Relaxed surfaces of C2Si2N6Zr5 (R-3m)

Miller indices refer to the conventional cell with roughly a = 3.2 Å, c = 58.7 Å. A slab's termination, or an adsorbate's site, needn't be the most stable one. Unless it was free, the lattice is the bulk crystal's, which may come from another functional.

A (10-14) slab (8 C, 24 N, 8 Si and 20 Zr atoms), relaxed in r2SCAN:
60
Lattice="3.2013 0 0 0 19.8649 0 0 0 27.8126" pbc="T T F"
Zr 0 12.046 7.67
N 1.601 13.575 8.001
N 1.601 10.839 8.695
Zr 0 14.95 8.684
N 1.601 16.413 9.033
Si 1.601 18.121 9.153
C 0 18.951 9.463
Zr 0 9.905 9.918
Zr 1.601 12.69 10.216
C 0 0.345 10.32
N 1.601 3.11 10.285
Si 1.601 1.4 10.651
N 0 14.331 10.741
Zr 0 4.349 10.903
N 1.601 8.774 11.005
Zr 1.601 15.885 11.347
N 0 11.479 11.385
N 1.601 5.898 11.557
Si 0 18.97 11.938
Zr 0 7.511 12.097
N 0 17.207 12.051
C 1.601 1.315 12.542
Zr 1.601 10.391 12.594
C 1.601 19.601 12.735
N 0 3.795 12.91
Zr 0 13.328 12.902
Si 0 2.094 13.238
N 1.601 14.918 13.447
Zr 1.601 5.119 13.658
N 0 9.277 13.706
N 1.601 12.135 14.106
Zr 0 16.293 14.154
N 0 6.494 14.366
Si 1.601 19.319 14.575
Zr 1.601 8.085 14.91
N 1.601 17.618 14.903
C 0 1.811 15.077
Zr 0 11.021 15.218
C 0 0.232 15.271
Zr 1.601 13.902 15.716
N 1.601 4.206 15.762
Si 1.601 2.443 15.875
N 0 15.515 16.255
N 1.601 9.934 16.428
Zr 0 5.527 16.466
N 0 12.638 16.807
Zr 1.601 17.064 16.91
N 1.601 7.082 17.072
Si 0 0.148 17.161
C 1.601 1.203 17.492
N 0 18.302 17.527
Zr 0 8.722 17.597
Zr 1.601 11.508 17.894
C 1.601 2.461 18.349
Si 0 3.291 18.66
N 0 5 18.78
Zr 1.601 6.463 19.129
N 0 10.574 19.118
N 0 7.838 19.811
Zr 1.601 9.367 20.142

A (10-17) slab (8 C, 24 N, 8 Si and 20 Zr atoms), relaxed in r2SCAN with the first 27 atoms held:
60
Lattice="3.2013 0 0 -1.6007 20.5621 0 0 0 26.7791" pbc="T T F"
C 0 0.779 11.164
N 1.601 3.32 11.296
N 1.601 8.929 11.384
N 0 11.633 11.461
N 0 17.243 11.549
C 1.601 19.783 11.681
Si 1.601 1.663 11.845
Zr 0 4.716 11.807
N 1.601 6.219 12.282
Zr 0 7.854 12.714
Zr 1.601 10.717 12.739
Zr 0 13.58 12.763
N 1.601 15.215 13.195
Si 1.601 19.772 13.632
Zr 0 16.718 13.67
C 1.601 1.652 13.796
N 0 4.192 13.928
N 0 9.801 14.016
N 1.601 12.506 14.093
N 1.601 18.115 14.181
C 1.601 0.093 14.313
Zr 1.601 5.589 14.438
Si 0 2.535 14.477
N 0 7.092 14.914
Zr 1.601 8.727 15.346
Zr 0 11.589 15.37
Zr 1.601 14.452 15.395
Zr 0 11.846 7.667
N 1.601 13.39 7.86
Zr 0 14.8 8.444
Si 1.601 17.994 8.56
N 0 2.434 8.748
N 1.601 10.74 8.806
N 1.601 16.29 8.771
C 0 18.935 9.004
C 0 20.4 8.97
Zr 1.601 3.718 9.205
Si 0 0.795 9.264
N 0 5.321 9.619
Zr 0 9.808 10.031
Zr 1.601 6.888 10.164
Zr 1.601 12.668 10.159
N 0 14.33 10.532
Zr 1.601 15.856 11.02
Si 0 18.913 11.057
N 0 16.136 15.799
Si 1.601 0.082 16.213
Zr 1.601 17.72 16.263
C 0 1.032 16.521
C 0 2.506 16.503
N 1.601 5.148 16.718
N 1.601 10.662 16.676
N 0 13.346 16.698
N 0 18.992 16.722
Si 1.601 3.448 16.96
Zr 0 6.628 17.024
N 1.601 8.025 17.68
Zr 0 9.625 17.916
Zr 1.601 12.339 18.031
N 0 11.411 18.988

A (10-11) slab (8 C, 24 N, 8 Si and 20 Zr atoms), relaxed in r2SCAN with the first 30 atoms held:
60
Lattice="3.2013 0 0 -1.6007 19.5398 0 0 0 29.17" pbc="T T F"
Si 1.601 18.184 11.918
N 1.601 16.44 12
Zr 1.601 12.586 12.183
N 1.601 8.609 12.371
N 1.601 5.758 12.506
C 1.601 0.951 12.733
C 0 18.851 12.811
N 0 14.044 13.039
N 0 11.193 13.174
Zr 0 7.216 13.362
N 0 3.362 13.544
Si 0 1.618 13.627
Zr 1.601 15.363 13.901
Zr 1.601 9.967 14.157
Zr 1.601 4.57 14.412
Si 0 18.315 14.687
N 0 16.571 14.769
Zr 0 12.717 14.952
N 0 8.74 15.14
N 0 5.889 15.275
C 0 1.082 15.503
C 1.601 18.982 15.58
N 1.601 14.175 15.808
N 1.601 11.324 15.943
Zr 1.601 7.347 16.131
N 1.601 3.493 16.314
Si 1.601 1.75 16.396
Zr 0 15.494 16.671
Zr 0 10.098 16.926
Zr 0 4.701 17.182
N 0 13.552 7.803
Zr 1.601 14.776 8.305
N 0 16.236 9.018
Si 0 17.901 9.371
Zr 0 12.389 9.518
C 1.601 18.744 9.959
N 1.601 13.852 10.233
C 0 0.634 10.342
N 1.601 10.99 10.355
Si 1.601 1.468 10.906
N 1.601 3.203 10.87
Zr 0 15.237 11.108
Zr 0 9.887 11.449
Zr 0 4.315 11.645
N 1.601 16.677 17.4
Si 1.601 18.391 17.391
Zr 1.601 12.686 17.678
N 1.601 8.862 17.948
C 0 19.247 17.952
N 1.601 6.032 18.077
C 1.601 1.129 18.312
N 0 11.519 18.786
Zr 0 7.501 18.902
Si 0 1.931 19.017
N 0 3.638 19.236
Zr 1.601 10.219 19.637
Zr 1.601 4.99 19.95
N 0 9.041 20.704
N 0 6.218 20.911
Zr 1.601 7.662 21.495

A (1 0 -1 10) slab (10 C, 30 N, 10 Si and 25 Zr atoms), relaxed in r2SCAN:
75
Lattice="3.2013 0 0 0 21.5953 0 0 0 27.7817" pbc="T T F"
N 0 2.097 7.747
Zr 0 3.937 8.639
N 1.601 5.551 8.624
Si 1.601 10.229 8.642
N 1.601 15.174 8.553
Zr 1.601 1.196 8.722
C 0 11.103 8.761
Zr 0 16.549 8.789
Zr 0 7.041 9
N 1.601 8.544 8.962
N 1.601 18.229 8.987
C 0 12.514 9.345
Zr 0 19.887 9.332
Si 1.601 13.638 9.38
N 1.601 3.097 10.008
N 0 0.411 10.298
N 0 16.527 10.883
Zr 1.601 5.251 11.051
N 0 6.982 11.134
Si 0 11.782 11.229
C 1.601 14.063 11.229
Zr 1.601 17.999 11.23
Zr 0 2.321 11.388
Zr 1.601 8.616 11.378
N 0 19.514 11.569
N 0 10.078 11.7
Si 0 14.994 11.7
Zr 1.601 21.169 11.774
C 1.601 12.599 11.852
N 0 4.405 12.494
N 1.601 1.673 12.844
N 1.601 17.754 13.403
Zr 0 6.56 13.452
N 1.601 8.238 13.599
C 0 15.227 13.57
Si 1.601 12.787 13.702
Zr 0 19.189 13.793
Zr 1.601 3.679 13.891
Zr 0 9.764 13.989
Si 1.601 16.166 14.08
C 0 13.726 14.212
N 1.601 20.716 14.183
Zr 0 0.798 14.33
N 1.601 11.199 14.379
N 1.601 5.685 14.938
N 0 2.953 15.288
C 1.601 16.355 15.93
Zr 1.601 7.784 16.008
Si 0 13.959 16.082
N 0 18.875 16.081
N 0 9.44 16.212
Zr 0 5.037 16.393
Zr 1.601 20.337 16.404
N 0 0.376 16.647
Zr 1.601 10.954 16.552
C 1.601 14.89 16.553
Si 0 17.171 16.553
Zr 1.601 2.107 16.731
N 0 12.427 16.899
N 0 6.947 17.484
N 1.601 4.261 17.774
Zr 0 9.067 18.449
Si 1.601 15.315 18.401
C 0 16.44 18.436
Zr 0 0.317 18.782
N 1.601 10.724 18.794
N 1.601 20.41 18.819
Zr 0 12.404 18.993
C 0 17.85 19.021
Zr 0 3.42 19.143
Zr 1.601 6.162 19.06
Si 1.601 18.724 19.14
N 1.601 1.807 19.157
N 1.601 13.78 19.229
N 0 5.261 20.035
